Relaxed structures: amorphous Si0.6Y0.4O1.1N0.47 on 4H-SiC

The learned potential PET-MAD made the insulator by melting and quenching. DFT then relaxed each cell, the stacks only partly.

A periodic stack with two interfaces, and hydrogen caps where the channel is cut (C120H24N22O51Si144Y16), relaxed in r2SCAN:
377
Lattice="9.2284 5.328 0 -9.2284 5.328 0 0 0 45.2876" pbc="T T T"
Si -6.16 5.249 0.005
Si 3.071 5.326 0.021
Si 1.457 7.955 -0.004
Si -1.507 2.638 0.066
Si -3.049 5.323 0.094
Si -0.006 5.3 0.057
Si 6.142 5.299 0.08
Si -1.555 7.956 0.138
C 1.541 4.381 0.536
C -6.146 7.06 0.522
C 3.076 7.128 0.538
C 0.015 1.742 0.587
C -3.109 7.097 0.635
C 6.168 7.085 0.631
C 1.511 9.733 0.604
C -4.605 4.433 0.66
C -1.524 4.409 0.687
C 4.594 4.425 0.669
C -0.018 7.064 0.72
C -1.554 9.74 0.657
Si 0.009 1.772 2.494
Si -4.615 4.44 2.53
Si -1.532 4.434 2.548
Si 1.539 4.419 2.48
Si 4.609 4.431 2.529
Si -6.15 7.099 2.466
Si -3.091 7.104 2.527
Si 3.078 7.114 2.488
Si 6.152 7.102 2.524
Si -1.539 9.765 2.535
Si 1.531 9.761 2.504
Si 0 7.097 2.561
C -1.538 0.888 3.142
C 1.538 0.888 3.142
C -6.152 3.552 3.142
C -3.076 3.552 3.142
C 0 3.552 3.142
C 3.076 3.552 3.142
C 6.152 3.552 3.142
C -4.614 6.216 3.142
C -1.538 6.216 3.142
C 1.538 6.216 3.142
C 4.614 6.216 3.142
C 0 8.88 3.142
Si -1.538 0.888 5.036
Si 1.538 0.888 5.036
Si -6.152 3.552 5.036
Si -3.076 3.552 5.036
Si 0 3.552 5.036
Si 3.076 3.552 5.036
Si 6.152 3.552 5.036
Si -4.614 6.216 5.036
Si -1.538 6.216 5.036
Si 1.538 6.216 5.036
Si 4.614 6.216 5.036
Si 0 8.88 5.036
C -3.076 1.776 5.666
C 0 1.776 5.666
C 3.076 1.776 5.666
C -7.69 4.44 5.666
C -4.614 4.44 5.666
C -1.538 4.44 5.666
C 1.538 4.44 5.666
C 4.614 4.44 5.666
C 7.69 4.44 5.666
C -3.076 7.104 5.666
C 0 7.104 5.666
C 3.076 7.104 5.666
Si -3.076 1.776 7.554
Si 0 1.776 7.554
Si 3.076 1.776 7.554
Si -7.69 4.44 7.554
Si -4.614 4.44 7.554
Si -1.538 4.44 7.554
Si 1.538 4.44 7.554
Si 4.614 4.44 7.554
Si 7.69 4.44 7.554
Si -3.076 7.104 7.554
Si 0 7.104 7.554
Si 3.076 7.104 7.554
C 0 0 8.178
C -4.614 2.664 8.178
C -1.538 2.664 8.178
C 1.538 2.664 8.178
C 4.614 2.664 8.178
C -6.152 5.328 8.178
C -3.076 5.328 8.178
C 0 5.328 8.178
C 3.076 5.328 8.178
C 6.152 5.328 8.178
C -1.538 7.992 8.178
C 1.538 7.992 8.178
Si 0 0 10.071
Si -4.614 2.664 10.071
Si -1.538 2.664 10.071
Si 1.538 2.664 10.071
Si 4.614 2.664 10.071
Si -6.152 5.328 10.071
Si -3.076 5.328 10.071
Si 0 5.328 10.071
Si 3.076 5.328 10.071
Si 6.152 5.328 10.071
Si -1.538 7.992 10.071
Si 1.538 7.992 10.071
C -3.076 1.776 10.702
C 0 1.776 10.702
C 3.076 1.776 10.702
C -7.69 4.44 10.702
C -4.614 4.44 10.702
C -1.538 4.44 10.702
C 1.538 4.44 10.702
C 4.614 4.44 10.702
C 7.69 4.44 10.702
C -3.076 7.104 10.702
C 0 7.104 10.702
C 3.076 7.104 10.702
H -3.076 1.776 11.772
H 0 1.776 11.772
H 3.076 1.776 11.772
H -7.69 4.44 11.772
H -4.614 4.44 11.772
H -1.538 4.44 11.772
H 1.538 4.44 11.772
H 4.614 4.44 11.772
H 7.69 4.44 11.772
H -3.076 7.104 11.772
H 0 7.104 11.772
H 3.076 7.104 11.772
H -3.076 1.776 15.632
H 0 1.776 15.632
H 3.076 1.776 15.632
H -7.69 4.44 15.632
H -4.614 4.44 15.632
H -1.538 4.44 15.632
H 1.538 4.44 15.632
H 4.614 4.44 15.632
H 7.69 4.44 15.632
H -3.076 7.104 15.632
H 0 7.104 15.632
H 3.076 7.104 15.632
C -3.076 1.776 16.702
C 0 1.776 16.702
C 3.076 1.776 16.702
C -7.69 4.44 16.702
C -4.614 4.44 16.702
C -1.538 4.44 16.702
C 1.538 4.44 16.702
C 4.614 4.44 16.702
C 7.69 4.44 16.702
C -3.076 7.104 16.702
C 0 7.104 16.702
C 3.076 7.104 16.702
Si 0 0 17.333
Si -4.614 2.664 17.333
Si -1.538 2.664 17.333
Si 1.538 2.664 17.333
Si 4.614 2.664 17.333
Si -6.152 5.328 17.333
Si -3.076 5.328 17.333
Si 0 5.328 17.333
Si 3.076 5.328 17.333
Si 6.152 5.328 17.333
Si -1.538 7.992 17.333
Si 1.538 7.992 17.333
C 0 0 19.227
C -4.614 2.664 19.227
C -1.538 2.664 19.227
C 1.538 2.664 19.227
C 4.614 2.664 19.227
C -6.152 5.328 19.227
C -3.076 5.328 19.227
C 0 5.328 19.227
C 3.076 5.328 19.227
C 6.152 5.328 19.227
C -1.538 7.992 19.227
C 1.538 7.992 19.227
Si -3.076 1.776 19.85
Si 0 1.776 19.85
Si 3.076 1.776 19.85
Si -7.69 4.44 19.85
Si -4.614 4.44 19.85
Si -1.538 4.44 19.85
Si 1.538 4.44 19.85
Si 4.614 4.44 19.85
Si 7.69 4.44 19.85
Si -3.076 7.104 19.85
Si 0 7.104 19.85
Si 3.076 7.104 19.85
C -3.076 1.776 21.738
C 0 1.776 21.738
C 3.076 1.776 21.738
C -7.69 4.44 21.738
C -4.614 4.44 21.738
C -1.538 4.44 21.738
C 1.538 4.44 21.738
C 4.614 4.44 21.738
C 7.69 4.44 21.738
C -3.076 7.104 21.738
C 0 7.104 21.738
C 3.076 7.104 21.738
Si -1.538 0.888 22.369
Si 1.538 0.888 22.369
Si -6.152 3.552 22.369
Si -3.076 3.552 22.369
Si 0 3.552 22.369
Si 3.076 3.552 22.369
Si 6.152 3.552 22.369
Si -4.614 6.216 22.369
Si -1.538 6.216 22.369
Si 1.538 6.216 22.369
Si 4.614 6.216 22.369
Si 0 8.88 22.369
C -1.538 0.888 24.262
C 1.538 0.888 24.262
C -6.152 3.552 24.262
C -3.076 3.552 24.262
C 0 3.552 24.262
C 3.076 3.552 24.262
C 6.152 3.552 24.262
C -4.614 6.216 24.262
C -1.538 6.216 24.262
C 1.538 6.216 24.262
C 4.614 6.216 24.262
C 0 8.88 24.262
Si -3.077 1.776 24.881
Si 0.004 1.781 24.898
Si -7.701 4.447 24.915
Si -4.616 4.442 24.899
Si -1.534 4.445 24.908
Si 1.534 4.445 24.877
Si 4.608 4.438 24.877
Si 7.697 4.443 24.892
Si -6.144 7.106 24.912
Si -3.073 7.109 24.896
Si -0.006 7.108 24.909
Si 3.075 7.101 24.86
C 4.598 4.448 26.747
C 1.53 4.472 26.731
C 3.073 7.113 26.727
C -3.081 1.783 26.769
C 0.02 1.808 26.79
C 3.093 1.79 26.829
C -4.624 4.447 26.796
C -7.717 4.468 26.849
C -1.537 4.465 26.788
C 7.7 4.471 26.772
C -3.071 7.13 26.765
C -0.005 7.136 26.813
Si 6.137 5.325 27.339
Si 4.603 7.986 27.32
Si -0.038 0.061 27.447
Si -1.535 2.691 27.412
Si 1.561 2.725 27.374
Si 4.642 2.686 27.422
Si 3.068 5.331 27.363
Si -3.073 5.367 27.407
Si 1.55 8.001 27.362
Si -6.152 5.34 27.473
Si -0.004 5.357 27.471
Si -1.545 8.023 27.456
O 1.655 2.973 29.011
O 6.123 5.117 28.969
O -3.117 5.376 29.011
O 4.447 7.824 29.022
O 1.775 7.899 29.037
N -1.612 2.586 29.089
O 4.837 2.844 29.069
O -6.212 5.318 29.088
N 2.947 5.433 29.12
O -0.126 0.274 29.167
N 0.164 5.393 29.163
N -1.638 8.15 29.173
Si 6.172 3.611 29.657
Si 1.516 4.515 29.685
Si 3.105 7.053 29.657
Si -1.05 1.385 30.056
Y -3.098 3.766 30.261
Y -0.051 7.345 30.501
Y -7.379 5.698 30.756
O 0.146 1.843 31.134
O 6.94 6.329 31.095
O 3.042 7.26 31.231
O 6.087 3.866 31.285
N 1.434 4.29 31.355
O 0.793 9.337 31.488
Si 0.142 3.337 32.016
N -1.467 3.823 31.994
Si 6.297 5.253 32.151
N -4.215 4.189 32.289
O -0.793 7.193 32.54
N -5.571 6.808 32.681
O 4.84 5.641 32.797
Y 2.874 3.97 32.97
Si -2.637 4.007 33.148
Si -4.379 5.629 33.176
Y 3.87 7.663 33.15
O 7.353 5.177 33.39
N 0.867 3.024 33.494
Y -0.012 9.159 33.477
N -2.764 5.665 33.806
O -7.982 5.753 33.983
Si -1.378 6.696 34.007
O -3.095 2.762 34.129
Si -6.437 6.337 34.066
O 1.823 7.712 34.087
O -5.413 5.13 34.553
O -0.109 5.877 34.719
Si 0.794 1.998 34.781
O -1.499 8.086 34.804
O 2.473 5.249 34.859
Si 1.381 6.46 35.066
Y 6.82 6.413 35.222
N 2.533 2.082 35.372
N -0.405 1.744 35.866
O 4.872 5.553 36.156
Y 3.533 3.84 36.573
O 1.365 7.146 36.568
O -4.131 4.321 36.932
Y -5.775 5.639 36.882
O -4.496 7.383 37.542
O 6.48 6.716 37.63
Si 4.905 6.26 37.663
Y 0.039 2.684 37.821
O -1.537 4.247 37.831
O 1.855 4.198 37.828
O 3.654 7.286 37.794
Si 2.04 7.615 37.989
Si -3.111 4.226 38.118
O 2.151 1.32 38.325
N 1.747 9.249 38.529
N 4.842 4.936 38.743
Y 7.244 4.885 38.849
O -0.198 0.735 38.871
O -2.164 7.975 38.885
Si -3.679 7.274 38.955
Si -7.867 5.514 39.173
N 1.387 6.577 39.209
Si 1.623 4.874 39.311
N -3.258 5.62 39.281
O -3.627 3.236 39.369
Y -0.914 6.026 39.454
O 0.231 4.195 39.794
Si 4.294 4.22 40.154
O 2.695 4.302 40.391
N -4.419 7.922 40.355
Si -3.641 4.431 40.493
Y 1.265 8.458 40.792
N -7.75 5.581 40.883
O 7.654 4.85 40.966
N -0.587 7.169 41.447
O -2.393 3.893 41.495
N -4.803 4.946 41.524
O 4.882 4.899 41.545
Y -6.033 6.814 41.937
O 2.941 8.053 41.88
Y -2.505 8.46 41.853
Y -0.311 1.079 41.973
Si -5.444 3.837 42.614
Si -2.764 3.739 43.069
Si 4.579 4.605 43.111
Si -0.204 6.961 43.053
N 4.652 2.92 43.445
O 1.532 2.288 43.457
N -4.246 2.992 43.545
O -6.166 4.995 43.638
O -1.557 2.774 43.669
O -2.844 5.228 43.746
O 5.998 5.23 43.718
O 9.038 5.227 43.655
O 3.256 5.339 43.667
O -0.075 5.474 43.702
O 1.082 7.818 43.667
O -1.49 7.789 43.778
Si 1.54 2.561 45.079
Si -4.548 2.688 45.246
Si 4.61 2.672 45.183
Si -0.035 10.613 45.252

A periodic stack with two interfaces, and hydrogen caps where the channel is cut (C120H24N22O51Si144Y16), relaxed in r2SCAN:
377
Lattice="9.2284 5.328 0 -9.2284 5.328 0 0 0 44.421" pbc="T T T"
Si -1.564 2.652 0.017
Si 0.025 5.295 0.028
Si 3.07 5.339 0.018
Si -1.535 7.883 0.03
Si 1.566 7.985 0.02
Si -3.061 5.298 0.079
Si 4.62 7.958 0.15
C 0.002 1.761 0.523
C 1.485 9.774 0.536
C -4.625 4.421 0.644
C 4.586 4.405 0.606
C 6.153 7.037 0.641
C -6.17 7.079 0.597
C 0.04 7.081 0.64
C -1.544 9.702 0.58
C -1.522 4.415 0.677
C 1.552 4.443 0.678
C -3.085 7.072 0.669
C 3.082 7.1 0.684
Si 0.004 1.769 2.475
Si -4.617 4.443 2.528
Si -1.531 4.435 2.535
Si 1.541 4.441 2.535
Si 4.607 4.431 2.501
Si -6.156 7.099 2.491
Si -3.08 7.099 2.527
Si 0.01 7.101 2.521
Si 3.075 7.101 2.55
Si 6.153 7.087 2.527
Si -1.534 9.754 2.491
Si 1.519 9.775 2.475
C -1.538 0.888 3.142
C 1.538 0.888 3.142
C -6.152 3.552 3.142
C -3.076 3.552 3.142
C 0 3.552 3.142
C 3.076 3.552 3.142
C 6.152 3.552 3.142
C -4.614 6.216 3.142
C -1.538 6.216 3.142
C 1.538 6.216 3.142
C 4.614 6.216 3.142
C 0 8.88 3.142
Si -1.538 0.888 5.036
Si 1.538 0.888 5.036
Si -6.152 3.552 5.036
Si -3.076 3.552 5.036
Si 0 3.552 5.036
Si 3.076 3.552 5.036
Si 6.152 3.552 5.036
Si -4.614 6.216 5.036
Si -1.538 6.216 5.036
Si 1.538 6.216 5.036
Si 4.614 6.216 5.036
Si 0 8.88 5.036
C -3.076 1.776 5.666
C 0 1.776 5.666
C 3.076 1.776 5.666
C -7.69 4.44 5.666
C -4.614 4.44 5.666
C -1.538 4.44 5.666
C 1.538 4.44 5.666
C 4.614 4.44 5.666
C 7.69 4.44 5.666
C -3.076 7.104 5.666
C 0 7.104 5.666
C 3.076 7.104 5.666
Si -3.076 1.776 7.554
Si 0 1.776 7.554
Si 3.076 1.776 7.554
Si -7.69 4.44 7.554
Si -4.614 4.44 7.554
Si -1.538 4.44 7.554
Si 1.538 4.44 7.554
Si 4.614 4.44 7.554
Si 7.69 4.44 7.554
Si -3.076 7.104 7.554
Si 0 7.104 7.554
Si 3.076 7.104 7.554
C 0 0 8.178
C -4.614 2.664 8.178
C -1.538 2.664 8.178
C 1.538 2.664 8.178
C 4.614 2.664 8.178
C -6.152 5.328 8.178
C -3.076 5.328 8.178
C 0 5.328 8.178
C 3.076 5.328 8.178
C 6.152 5.328 8.178
C -1.538 7.992 8.178
C 1.538 7.992 8.178
Si 0 0 10.071
Si -4.614 2.664 10.071
Si -1.538 2.664 10.071
Si 1.538 2.664 10.071
Si 4.614 2.664 10.071
Si -6.152 5.328 10.071
Si -3.076 5.328 10.071
Si 0 5.328 10.071
Si 3.076 5.328 10.071
Si 6.152 5.328 10.071
Si -1.538 7.992 10.071
Si 1.538 7.992 10.071
C -3.076 1.776 10.702
C 0 1.776 10.702
C 3.076 1.776 10.702
C -7.69 4.44 10.702
C -4.614 4.44 10.702
C -1.538 4.44 10.702
C 1.538 4.44 10.702
C 4.614 4.44 10.702
C 7.69 4.44 10.702
C -3.076 7.104 10.702
C 0 7.104 10.702
C 3.076 7.104 10.702
H -3.076 1.776 11.772
H 0 1.776 11.772
H 3.076 1.776 11.772
H -7.69 4.44 11.772
H -4.614 4.44 11.772
H -1.538 4.44 11.772
H 1.538 4.44 11.772
H 4.614 4.44 11.772
H 7.69 4.44 11.772
H -3.076 7.104 11.772
H 0 7.104 11.772
H 3.076 7.104 11.772
H -3.076 1.776 15.632
H 0 1.776 15.632
H 3.076 1.776 15.632
H -7.69 4.44 15.632
H -4.614 4.44 15.632
H -1.538 4.44 15.632
H 1.538 4.44 15.632
H 4.614 4.44 15.632
H 7.69 4.44 15.632
H -3.076 7.104 15.632
H 0 7.104 15.632
H 3.076 7.104 15.632
C -3.076 1.776 16.702
C 0 1.776 16.702
C 3.076 1.776 16.702
C -7.69 4.44 16.702
C -4.614 4.44 16.702
C -1.538 4.44 16.702
C 1.538 4.44 16.702
C 4.614 4.44 16.702
C 7.69 4.44 16.702
C -3.076 7.104 16.702
C 0 7.104 16.702
C 3.076 7.104 16.702
Si 0 0 17.333
Si -4.614 2.664 17.333
Si -1.538 2.664 17.333
Si 1.538 2.664 17.333
Si 4.614 2.664 17.333
Si -6.152 5.328 17.333
Si -3.076 5.328 17.333
Si 0 5.328 17.333
Si 3.076 5.328 17.333
Si 6.152 5.328 17.333
Si -1.538 7.992 17.333
Si 1.538 7.992 17.333
C 0 0 19.227
C -4.614 2.664 19.227
C -1.538 2.664 19.227
C 1.538 2.664 19.227
C 4.614 2.664 19.227
C -6.152 5.328 19.227
C -3.076 5.328 19.227
C 0 5.328 19.227
C 3.076 5.328 19.227
C 6.152 5.328 19.227
C -1.538 7.992 19.227
C 1.538 7.992 19.227
Si -3.076 1.776 19.85
Si 0 1.776 19.85
Si 3.076 1.776 19.85
Si -7.69 4.44 19.85
Si -4.614 4.44 19.85
Si -1.538 4.44 19.85
Si 1.538 4.44 19.85
Si 4.614 4.44 19.85
Si 7.69 4.44 19.85
Si -3.076 7.104 19.85
Si 0 7.104 19.85
Si 3.076 7.104 19.85
C -3.076 1.776 21.738
C 0 1.776 21.738
C 3.076 1.776 21.738
C -7.69 4.44 21.738
C -4.614 4.44 21.738
C -1.538 4.44 21.738
C 1.538 4.44 21.738
C 4.614 4.44 21.738
C 7.69 4.44 21.738
C -3.076 7.104 21.738
C 0 7.104 21.738
C 3.076 7.104 21.738
Si -1.538 0.888 22.368
Si 1.538 0.888 22.368
Si -6.152 3.552 22.368
Si -3.076 3.552 22.368
Si 0 3.552 22.368
Si 3.076 3.552 22.368
Si 6.152 3.552 22.368
Si -4.614 6.216 22.368
Si -1.538 6.216 22.368
Si 1.538 6.216 22.368
Si 4.614 6.216 22.368
Si 0 8.88 22.368
C -1.538 0.888 24.262
C 1.538 0.888 24.262
C -6.152 3.552 24.262
C -3.076 3.552 24.262
C 0 3.552 24.262
C 3.076 3.552 24.262
C 6.152 3.552 24.262
C -4.614 6.216 24.262
C -1.538 6.216 24.262
C 1.538 6.216 24.262
C 4.614 6.216 24.262
C 0 8.88 24.262
Si -3.074 1.777 24.886
Si -0.014 1.779 24.908
Si -4.617 4.442 24.895
Si -1.532 4.441 24.908
Si 1.538 4.449 24.876
Si 4.604 4.438 24.888
Si -6.148 7.105 24.856
Si -3.077 7.113 24.895
Si -0.003 7.11 24.889
Si 3.08 7.106 24.887
Si -1.53 9.768 24.898
Si 1.541 9.765 24.892
C 3.073 1.795 26.712
C -3.084 1.782 26.756
C -0.026 1.804 26.829
C 4.581 4.443 26.786
C -7.67 4.451 26.799
C -4.622 4.458 26.797
C -1.526 4.456 26.823
C 1.535 4.48 26.758
C -3.08 7.136 26.78
C 0.001 7.13 26.769
C 3.085 7.125 26.781
C -1.512 9.782 26.768
Si 1.534 2.705 27.306
Si -4.6 2.673 27.393
Si 4.604 2.671 27.378
Si -9.203 5.337 27.444
Si 6.147 5.31 27.362
Si -6.152 5.374 27.366
Si -3.077 5.361 27.406
Si 0.011 5.37 27.4
Si 3.072 5.358 27.402
Si -1.533 8.018 27.444
Si 1.54 8.008 27.38
Si -1.592 2.68 27.453
O 1.737 2.739 28.927
O 6.091 5.182 28.936
O -4.515 2.67 29.047
O -3.067 5.375 28.999
O -6.22 5.665 29.041
O -1.841 2.682 29.118
O -9.077 5.298 29.056
O 0.232 5.534 29.061
O 2.895 5.52 29.089
O 1.592 7.846 29.059
O -4.814 7.866 29.068
O -1.53 7.987 29.062
Si 2.962 1.946 29.63
Si 1.538 6.307 29.684
Si -3.21 2.701 30.059
Y 7.683 5.176 30.343
Y -2.616 6.758 30.498
O 6.056 6.673 30.948
O -3.527 3.885 31.139
Y -7.047 4.822 31.078
N 2.677 1.773 31.234
O 1.697 6.356 31.269
O -2.592 8.851 31.276
Y 4.091 5.742 31.573
O 0.245 10.382 32
O 0.355 3.051 32.272
O -1.604 5.991 32.388
Si 2.005 2.727 32.472
O -5.594 4.428 32.535
Si -4.037 3.622 32.728
O 2.667 4.243 32.72
Si -2.829 8.881 32.865
O -2.339 2.88 33.106
O 5.381 4.812 33.12
N 4.397 7.391 33.115
Y 0.477 5.615 33.248
N -3.686 7.515 33.377
Si -0.761 2.799 33.514
Si -0.088 10.365 33.629
Si -2.631 6.206 33.706
N -1.367 9.173 33.731
O -3.607 4.878 33.809
O 2.275 1.994 33.887
N -0.683 1.231 34.159
Si 3.273 7.249 34.402
O -0.186 3.901 34.592
Y 6.243 6.409 34.557
N 1.543 7.083 34.553
Y 4.071 3.581 34.741
N -8.034 4.734 34.706
Y -5.732 5.48 34.74
N -1.672 6.618 35.036
Si -1.674 8.337 35.233
O 3.909 5.929 35.266
O 3.28 8.607 35.315
Si 1.356 8.556 35.536
O -3.32 2.745 35.726
O 6.3 3.885 35.846
Y 0.671 1.588 36.051
O 3.454 2.112 36.069
O -0.317 8.502 36.177
O -4.409 5.12 36.657
Si -3.593 3.747 36.944
Y -0.829 5.949 37.071
O -7.292 5.603 37.212
O 1.852 8.363 37.203
Y 3.369 6.669 37.338
O -1.044 1.161 37.412
O -2.078 4.211 37.524
O 1.221 5.525 37.868
Y -5.444 6.633 38.023
N -4.224 2.656 38.17
O -1.809 7.5 38.156
Y -1.331 9.711 38.205
Si -7.354 4.349 38.258
O 3.625 4.766 38.289
O 1.685 2.884 38.409
Si 2.115 4.499 38.754
Y -1.913 2.531 38.947
N -5.939 4.576 39.238
N 0.538 9.641 39.231
O -3.965 7.126 39.523
Si -4.924 3.258 39.642
Si -2.344 7.391 39.712
Si 1.426 2.564 40.083
N -2.175 8.965 40.322
N -0.156 2.306 40.427
N 1.794 4.245 40.427
O 2.481 1.431 40.486
N -3.536 3.662 40.54
N -1.606 6.112 40.464
N 3.194 7.562 40.476
O 7.052 6.189 40.739
Y -7.598 4.434 41.072
Y -4.678 6.254 41.37
Si 7.126 4.718 41.531
Si -0.943 1.57 41.662
Si -3.131 3.533 42.103
Si 1.556 4.596 42.063
Si -1.393 6.029 42.063
Si 3.155 7.15 42.051
N 8.787 5.384 42.449
N -1.798 2.628 42.72
O -6.136 5.224 42.744
N 0.054 5.274 42.695
N 2.881 5.567 42.71
O 1.614 3.085 42.798
O 6.107 4.956 42.787
N -2.909 5.147 42.773
O -4.568 7.803 42.786
O 1.867 8.01 42.782
O -1.486 7.517 42.85
O 4.611 7.924 42.856
Si 9.131 5.313 44.249
Si 1.565 2.709 44.408
Si 6.128 5.222 44.405
Si -6.169 5.306 44.365
Si -4.615 7.941 44.371
